Relaxed structures: CuZn(110) on Mo2C(110) (ζ-Fe2N structure)

The metal film is strained to fit the substrate, and the learned potential PET-MAD placed it. DFT then relaxed the substrate's upper half and the film's two nearest planes, with the rest of the film rigid.

The strained film alone (40 Cu and 40 Zn atoms), relaxed in r2SCAN+rVV10:
80
Lattice="0 5.1975 0 -22.9933 0 0 0 0 29.2308" pbc="T T F"
Zn -11.929 0.464 17.328
Zn -18.829 0.991 17.326
Zn -2.733 1.508 17.325
Zn -9.624 2.017 17.337
Zn -16.528 2.546 17.329
Zn -0.436 3.066 17.328
Zn -7.332 3.586 17.328
Zn -14.226 4.097 17.324
Zn -21.129 4.621 17.323
Zn -5.03 5.148 17.327
Cu -0.431 0.468 17.463
Cu -7.328 0.988 17.463
Cu -14.232 1.499 17.457
Cu -21.128 2.027 17.461
Cu -5.031 2.551 17.456
Cu -11.925 3.064 17.462
Cu -18.829 3.589 17.458
Cu -2.734 4.105 17.455
Cu -9.627 4.625 17.461
Cu -16.529 5.143 17.462
Cu -13.289 0 19.487
Cu -20.181 0.525 19.491
Zn -8.681 0.509 19.5
Zn -15.579 1.026 19.498
Cu -4.087 1.04 19.492
Zn -22.476 1.548 19.5
Cu -10.984 1.566 19.486
Cu -17.885 2.078 19.491
Zn -6.379 2.066 19.498
Zn -13.28 2.585 19.499
Cu -1.79 2.6 19.491
Zn -20.178 3.106 19.5
Cu -8.685 3.125 19.495
Cu -15.587 3.64 19.493
Zn -4.083 3.624 19.497
Zn -10.981 4.149 19.499
Cu -22.48 4.163 19.485
Zn -17.879 4.661 19.5
Cu -6.389 4.681 19.488
Zn -1.78 5.182 19.501
Zn -11.864 0.374 21.584
Cu -0.367 0.374 21.584
Zn -18.762 0.894 21.584
Cu -7.265 0.894 21.584
Cu -14.163 1.414 21.584
Zn -2.667 1.414 21.584
Cu -21.061 1.933 21.584
Zn -9.565 1.933 21.584
Zn -16.463 2.453 21.584
Cu -4.966 2.453 21.584
Cu -11.864 2.973 21.584
Zn -0.367 2.973 21.584
Cu -18.762 3.493 21.584
Zn -7.265 3.493 21.584
Zn -14.163 4.013 21.584
Cu -2.667 4.013 21.584
Zn -21.061 4.532 21.584
Cu -9.565 4.532 21.584
Cu -16.463 5.052 21.584
Zn -4.966 5.052 21.584
Cu -19.912 0.114 23.639
Zn -8.415 0.114 23.639
Zn -15.313 0.634 23.639
Cu -3.816 0.634 23.639
Zn -22.211 1.154 23.639
Cu -10.714 1.154 23.639
Cu -17.612 1.674 23.639
Zn -6.116 1.674 23.639
Zn -13.014 2.193 23.639
Cu -1.517 2.193 23.639
Zn -19.912 2.713 23.639
Cu -8.415 2.713 23.639
Cu -15.313 3.233 23.639
Zn -3.816 3.233 23.639
Cu -22.211 3.753 23.639
Zn -10.714 3.753 23.639
Zn -17.612 4.272 23.639
Cu -6.116 4.272 23.639
Cu -13.014 4.792 23.639
Zn -1.517 4.792 23.639

The substrate's slab alone (36 C and 72 Mo atoms), relaxed in r2SCAN+rVV10:
108
Lattice="0 5.1975 0 -22.9933 0 0 0 0 29.2308" pbc="T T F"
Mo -22.528 0.388 5.5
Mo -14.864 0.388 5.5
Mo -7.199 0.388 5.5
Mo -18.695 2.209 5.5
Mo -11.03 2.209 5.5
Mo -3.366 2.209 5.5
C -21.857 3.788 5.952
C -14.193 3.788 5.952
C -6.528 3.788 5.952
C -18.025 4.009 5.951
C -10.361 4.009 5.951
C -2.696 4.009 5.951
Mo -16.153 3.112 6.356
Mo -8.489 3.112 6.356
Mo -0.825 3.112 6.356
Mo -19.985 4.683 6.356
Mo -12.32 4.683 6.356
Mo -4.656 4.683 6.356
Mo -17.299 0.374 7.127
Mo -9.634 0.374 7.127
Mo -1.97 0.374 7.127
Mo -21.131 2.224 7.127
Mo -13.467 2.224 7.127
Mo -5.802 2.224 7.127
C -19.214 1.293 7.166
C -15.382 1.306 7.167
C -11.549 1.293 7.166
C -7.717 1.306 7.167
C -3.885 1.293 7.166
C -0.053 1.306 7.167
Mo -18.43 3.03 8.102
Mo -10.766 3.03 8.102
Mo -3.101 3.03 8.102
Mo -22.261 4.766 8.102
Mo -14.597 4.766 8.102
Mo -6.932 4.766 8.102
Mo -19.733 0.393 8.992
Mo -12.068 0.393 8.992
Mo -4.404 0.393 8.992
Mo -15.899 2.206 8.992
Mo -8.235 2.206 8.992
Mo -0.571 2.206 8.992
Mo -20.885 3.013 9.909
Mo -13.221 3.013 9.909
Mo -5.556 3.013 9.909
Mo -17.053 4.783 9.909
Mo -9.388 4.783 9.909
Mo -1.724 4.783 9.909
C -22.814 3.898 9.95
C -18.981 3.898 9.95
C -15.149 3.898 9.95
C -11.317 3.898 9.95
C -7.485 3.898 9.95
C -3.652 3.898 9.95
Mo -22.067 0.421 10.862
Mo -14.402 0.421 10.862
Mo -6.738 0.421 10.862
C -20.134 1.295 10.861
C -16.302 1.304 10.86
C -12.47 1.295 10.861
C -8.637 1.304 10.86
C -4.805 1.295 10.861
C -0.973 1.304 10.86
Mo -18.235 2.178 10.862
Mo -10.57 2.178 10.862
Mo -2.906 2.178 10.862
Mo -15.56 2.993 11.817
Mo -7.896 2.993 11.817
Mo -0.231 2.993 11.817
Mo -19.392 4.803 11.816
Mo -11.728 4.803 11.816
Mo -4.063 4.803 11.816
Mo -16.861 0.432 12.702
Mo -9.197 0.432 12.702
Mo -1.532 0.432 12.702
Mo -20.694 2.166 12.702
Mo -13.029 2.166 12.702
Mo -5.365 2.166 12.702
C -19.912 3.903 13.639
C -16.08 3.893 13.639
C -12.247 3.903 13.639
C -8.415 3.893 13.639
C -4.583 3.903 13.639
C -0.751 3.893 13.639
Mo -17.994 2.973 13.686
Mo -10.329 2.973 13.686
Mo -2.665 2.973 13.686
Mo -21.826 4.822 13.686
Mo -14.161 4.822 13.686
Mo -6.497 4.822 13.686
Mo -19.142 0.517 14.452
Mo -11.477 0.517 14.452
Mo -3.813 0.517 14.452
Mo -22.974 2.082 14.452
Mo -15.31 2.082 14.452
Mo -7.645 2.082 14.452
C -21.102 1.188 14.858
C -13.438 1.188 14.858
C -5.774 1.188 14.858
C -17.27 1.411 14.858
C -9.606 1.411 14.858
C -1.941 1.411 14.858
Mo -20.43 2.987 15.305
Mo -12.766 2.987 15.305
Mo -5.101 2.987 15.305
Mo -16.6 4.809 15.305
Mo -8.935 4.809 15.305
Mo -1.271 4.809 15.305

The strained film alone (40 Cu and 40 Zn atoms), relaxed in r2SCAN+rVV10:
80
Lattice="0 5.1975 0 -22.9933 0 0 0 0 29.2308" pbc="T T F"
Zn -11.875 0.21 17.429
Zn -18.773 0.73 17.429
Zn -2.678 1.25 17.429
Zn -9.576 1.769 17.429
Zn -16.474 2.289 17.429
Zn -0.379 2.809 17.429
Zn -7.277 3.329 17.429
Zn -14.175 3.848 17.429
Zn -21.073 4.368 17.429
Zn -4.977 4.888 17.429
Cu -0.379 0.21 17.58
Cu -7.277 0.73 17.58
Cu -14.175 1.25 17.58
Cu -21.073 1.769 17.58
Cu -4.977 2.289 17.58
Cu -11.875 2.809 17.58
Cu -18.773 3.329 17.58
Cu -2.678 3.848 17.58
Cu -9.576 4.368 17.58
Cu -16.474 4.888 17.58
Zn -15.328 0.475 19.629
Cu -3.831 0.475 19.596
Zn -22.226 0.995 19.629
Cu -10.729 0.995 19.596
Cu -17.627 1.515 19.596
Zn -6.131 1.514 19.629
Zn -13.028 2.034 19.629
Cu -1.532 2.034 19.596
Zn -19.927 2.554 19.629
Cu -8.43 2.554 19.596
Cu -15.328 3.074 19.596
Zn -3.831 3.074 19.629
Cu -22.226 3.594 19.596
Zn -10.729 3.593 19.629
Zn -17.627 4.113 19.629
Cu -6.13 4.114 19.596
Cu -13.028 4.633 19.596
Zn -1.532 4.633 19.629
Cu -19.926 5.153 19.596
Zn -8.43 5.153 19.629
Zn -11.877 0.213 21.715
Cu -0.38 0.213 21.715
Zn -18.775 0.733 21.715
Cu -7.278 0.733 21.715
Cu -14.176 1.252 21.715
Zn -2.679 1.252 21.715
Cu -21.074 1.772 21.715
Zn -9.577 1.772 21.715
Zn -16.475 2.292 21.715
Cu -4.979 2.292 21.715
Cu -11.877 2.812 21.715
Zn -0.38 2.812 21.715
Cu -18.775 3.331 21.715
Zn -7.278 3.331 21.715
Zn -14.176 3.851 21.715
Cu -2.679 3.851 21.715
Zn -21.074 4.371 21.715
Cu -9.577 4.371 21.715
Cu -16.475 4.891 21.715
Zn -4.979 4.891 21.715
Zn -15.326 0.473 23.77
Cu -3.829 0.473 23.77
Zn -22.224 0.993 23.77
Cu -10.727 0.993 23.77
Cu -17.625 1.512 23.77
Zn -6.128 1.512 23.77
Zn -13.026 2.032 23.77
Cu -1.53 2.032 23.77
Zn -19.924 2.552 23.77
Cu -8.428 2.552 23.77
Cu -15.326 3.072 23.77
Zn -3.829 3.071 23.77
Cu -22.224 3.591 23.77
Zn -10.727 3.591 23.77
Zn -17.625 4.111 23.77
Cu -6.128 4.111 23.77
Cu -13.026 4.631 23.77
Zn -1.53 4.631 23.77
Cu -19.924 5.151 23.77
Zn -8.428 5.151 23.77
